Relaxed structures from a DFT study of N at the Σ5 (210)[001] symmetric tilt grain boundary in fcc Rh

They can include metastable forms and reference structures, such as a clean host or a free molecule. Learned potentials proposed many of the starting structures, and made any amorphous part.

A bicrystal and its third vector (NRh150), relaxed in r2SCAN:
151
Lattice="9.5015 -4.2492 -0.001 0 8.4984 0.0019 -0.0001 0.0059 26.311" pbc="T T T"
Rh 6.651 -1.669 1.143
Rh 0.95 2.58 1.145
Rh 4.751 2.579 1.144
Rh 8.552 2.581 1.144
Rh 2.851 6.828 1.144
Rh 8.552 -3.393 1.785
Rh 2.851 0.856 1.787
Rh 6.651 0.856 1.79
Rh 0.95 5.105 1.791
Rh 4.75 5.105 1.787
Rh 4.751 -0.847 2.695
Rh 8.552 -0.848 2.696
Rh 2.851 3.402 2.697
Rh 6.651 3.404 2.693
Rh 0.951 7.653 2.693
Rh 6.65 -2.568 3.579
Rh 0.951 1.681 3.581
Rh 4.751 1.681 3.581
Rh 8.552 1.68 3.579
Rh 2.85 5.93 3.581
Rh 2.85 -0.001 4.378
Rh 6.652 -0.002 4.379
Rh 0.95 4.247 4.38
Rh 4.751 4.248 4.378
Rh 8.552 4.25 4.372
Rh 4.751 -1.705 5.248
Rh 8.551 -1.707 5.249
Rh 2.85 2.544 5.25
Rh 6.65 2.545 5.245
Rh 0.952 6.794 5.245
Rh 0.95 0.848 6.131
Rh 4.751 0.849 6.129
Rh 8.552 0.849 6.121
Rh 2.85 5.099 6.129
Rh 6.651 5.098 6.131
Rh 2.852 -0.836 6.913
Rh 6.653 -0.839 6.916
Rh 0.949 3.411 6.917
Rh 4.749 3.413 6.915
Rh 8.552 3.418 6.901
Rh 8.551 -2.535 7.8
Rh 2.846 1.715 7.799
Rh 6.656 1.721 7.785
Rh 0.946 5.97 7.786
Rh 4.756 5.964 7.799
Rh 0.949 0.013 8.666
Rh 4.749 0.006 8.659
Rh 8.552 0.013 8.664
Rh 2.852 4.255 8.659
Rh 6.652 4.262 8.666
Rh 6.658 -1.672 9.481
Rh 0.943 2.577 9.483
Rh 4.745 2.577 9.465
Rh 8.552 2.573 9.452
Rh 2.856 6.826 9.466
Rh 2.857 0.849 10.347
Rh 6.629 0.876 10.311
Rh 0.973 5.125 10.312
Rh 4.745 5.098 10.347
Rh 8.552 -3.402 10.365
Rh 4.751 -0.856 11.249
Rh 6.636 3.397 11.248
Rh 0.966 7.646 11.249
Rh 8.551 -0.879 11.253
Rh 2.85 3.393 11.251
Rh 6.625 -2.606 11.926
Rh 0.977 1.643 11.928
Rh 4.743 1.679 11.917
Rh 8.551 1.744 11.892
Rh 2.859 5.928 11.916
Rh 2.869 -0.028 13.112
Rh 6.54 0.001 13.113
N 8.551 0.034 13.11
Rh 4.732 4.222 13.114
Rh 8.551 4.223 13.114
Rh 1.061 4.25 13.115
Rh 6.624 -2.602 14.299
Rh 0.977 1.648 14.301
Rh 4.743 1.683 14.313
Rh 8.551 1.748 14.338
Rh 2.859 5.932 14.313
Rh 4.751 -0.853 14.977
Rh 8.551 -0.875 14.974
Rh 2.85 3.396 14.978
Rh 6.636 3.401 14.981
Rh 0.965 7.65 14.981
Rh 8.551 -3.398 15.86
Rh 2.857 0.853 15.882
Rh 6.629 0.879 15.918
Rh 0.973 5.128 15.919
Rh 4.745 5.102 15.882
Rh 6.658 -1.668 16.745
Rh 0.943 2.581 16.747
Rh 4.745 2.581 16.764
Rh 8.551 2.577 16.778
Rh 2.856 6.83 16.764
Rh 0.949 0.017 17.561
Rh 4.749 0.01 17.568
Rh 8.551 0.017 17.564
Rh 2.852 4.259 17.57
Rh 6.652 4.266 17.563
Rh 8.551 -2.531 18.426
Rh 2.846 1.719 18.431
Rh 6.656 1.724 18.444
Rh 0.946 5.974 18.445
Rh 4.755 5.968 18.431
Rh 2.852 -0.832 19.313
Rh 6.653 -0.835 19.31
Rh 0.949 3.415 19.312
Rh 4.749 3.417 19.315
Rh 8.551 3.422 19.328
Rh 0.95 0.852 20.098
Rh 4.751 0.853 20.1
Rh 8.551 0.853 20.108
Rh 2.85 5.102 20.1
Rh 6.651 5.101 20.098
Rh 4.751 -1.701 20.978
Rh 8.551 -1.703 20.978
Rh 2.85 2.548 20.98
Rh 6.65 2.549 20.985
Rh 0.952 6.798 20.985
Rh 2.85 0.003 21.85
Rh 6.651 0.002 21.848
Rh 0.95 4.251 21.85
Rh 4.751 4.252 21.852
Rh 8.551 4.254 21.858
Rh 6.65 -2.564 22.645
Rh 0.951 1.685 22.647
Rh 4.751 1.685 22.647
Rh 2.85 5.934 22.647
Rh 8.551 1.684 22.65
Rh 4.75 -0.843 23.531
Rh 8.551 -0.844 23.531
Rh 2.851 3.407 23.533
Rh 6.651 3.408 23.536
Rh 0.951 7.657 23.536
Rh 8.551 -3.388 24.44
Rh 2.851 0.861 24.442
Rh 6.651 0.861 24.439
Rh 0.95 5.11 24.44
Rh 4.75 5.11 24.442
Rh 6.651 -1.666 25.083
Rh 0.95 2.583 25.085
Rh 4.751 2.582 25.086
Rh 8.551 2.584 25.086
Rh 2.851 6.831 25.086
Rh 0.95 0.024 26.271
Rh 4.753 0.021 26.271
Rh 8.551 0.018 26.271
Rh 2.848 4.27 26.271
Rh 6.652 4.273 26.271

A bicrystal and its third vector (NRh60), relaxed in r2SCAN:
61
Lattice="5.7009 -4.2492 -0.0043 1.9003 4.2492 0.0045 0.0007 0.0276 26.4" pbc="T T T"
Rh 2.851 -1.634 1.143
Rh 6.651 -1.636 1.143
Rh 4.751 -3.367 1.785
Rh 2.85 0.883 1.789
Rh 4.75 -0.818 2.692
Rh 2.85 3.431 2.696
Rh 0.949 1.712 3.58
Rh 4.751 1.711 3.579
Rh 2.85 0.03 4.377
Rh 6.652 0.029 4.38
Rh 4.751 -1.676 5.243
Rh 2.851 2.574 5.25
Rh 0.951 0.882 6.127
Rh 4.751 0.881 6.124
Rh 2.853 -0.802 6.908
Rh 6.65 -0.805 6.912
Rh 4.749 -2.5 7.789
Rh 2.854 1.75 7.794
Rh 0.948 0.035 8.653
Rh 4.753 0.042 8.666
Rh 2.858 -1.651 9.474
Rh 6.647 -1.637 9.48
Rh 4.775 -3.354 10.33
Rh 2.831 0.89 10.311
Rh 2.842 3.413 11.239
Rh 4.761 -0.858 11.257
Rh 4.723 1.73 11.924
Rh 0.978 1.68 11.952
Rh 2.751 -0.035 13.156
Rh 6.765 -0.007 13.157
N 4.761 0.06 13.154
Rh 0.979 1.675 14.368
Rh 4.724 1.727 14.394
Rh 4.761 -0.861 15.053
Rh 2.842 3.41 15.081
Rh 4.777 -3.356 15.98
Rh 2.832 0.886 16.008
Rh 2.858 -1.656 16.836
Rh 6.648 -1.64 16.83
Rh 4.754 0.038 17.648
Rh 0.949 0.032 17.661
Rh 4.75 -2.503 18.521
Rh 2.856 1.746 18.525
Rh 2.853 -0.806 19.402
Rh 6.651 -0.81 19.398
Rh 0.951 0.877 20.189
Rh 4.752 0.876 20.192
Rh 4.752 -1.679 21.068
Rh 2.852 2.571 21.071
Rh 2.851 0.026 21.938
Rh 6.653 0.024 21.935
Rh 0.951 1.707 22.736
Rh 4.752 1.706 22.737
Rh 4.751 -0.818 23.619
Rh 2.851 3.431 23.624
Rh 4.752 -3.364 24.524
Rh 2.851 0.885 24.528
Rh 2.851 -1.648 25.172
Rh 6.651 -1.649 25.174
Rh 0.952 0.071 26.365
Rh 4.752 0.071 26.365

A bicrystal and its third vector (NRh30), relaxed in r2SCAN:
31
Lattice="3.8006 0 0 -1.9003 4.2492 0.0021 -0.0002 0.0132 26.6635" pbc="T T T"
Rh 0.949 2.519 1.139
Rh 2.85 0.809 1.791
Rh -0.951 3.354 2.693
Rh 0.949 1.627 3.583
Rh 0.949 4.194 4.381
Rh -0.951 2.49 5.245
Rh 0.949 0.793 6.129
Rh 0.949 3.36 6.921
Rh 2.849 1.666 7.79
Rh -0.952 4.205 8.66
Rh 0.948 2.52 9.484
Rh 2.849 0.818 10.314
Rh -0.952 3.326 11.209
Rh 0.949 1.646 11.964
Rh 0.949 4.184 13.041
N 0.949 0.076 13.625
Rh 0.95 1.788 14.546
Rh -0.95 3.445 15.372
Rh 2.85 0.956 16.278
Rh 0.95 2.647 17.084
Rh 0.95 0.09 17.932
Rh 2.85 1.804 18.789
Rh 0.95 3.5 19.66
Rh 0.95 0.931 20.469
Rh -0.951 2.624 21.331
Rh 2.85 0.078 22.202
Rh 0.95 1.763 23.008
Rh -0.951 3.48 23.888
Rh 2.85 0.929 24.794
Rh 0.95 2.667 25.434
Rh 0.949 0.039 26.614
